Relaxed surfaces of Li2MgH4 (Cmmm)

Miller indices refer to the conventional cell with roughly a = 5.7 Å, b = 8.0 Å, c = 2.9 Å. A slab's termination, or an adsorbate's site, needn't be the most stable one. Unless it was free, the lattice is the bulk crystal's, which may come from another functional.

A (110) slab (12 H, 6 Li and 3 Mg atoms), relaxed in r2SCAN+rVV10 with the first 7 atoms held:
21
Lattice="2.9294 0 0 0 5.0535 0 0 0 27.249" pbc="T T F"
H 1.465 1.83 11.893
H 0 4.139 11.942
Li 0 0.886 12.99
Mg 1.465 3.413 12.99
H 0 2.686 14.038
H 1.465 4.995 14.087
Li 0 4.299 15.356
H 0 2.747 7.247
H 1.465 0.108 7.352
Mg 1.465 1.833 8.015
Li 0 4.396 8.177
H 0 1.063 9.212
H 1.465 3.216 9.443
Li 0 2.51 10.43
H 1.465 3.325 16.77
H 0 0.482 16.86
Li 0 2.245 17.296
Mg 1.465 4.809 17.958
H 1.465 1.489 18.909
H 0 4.326 19.096
Li 0 1.049 19.996
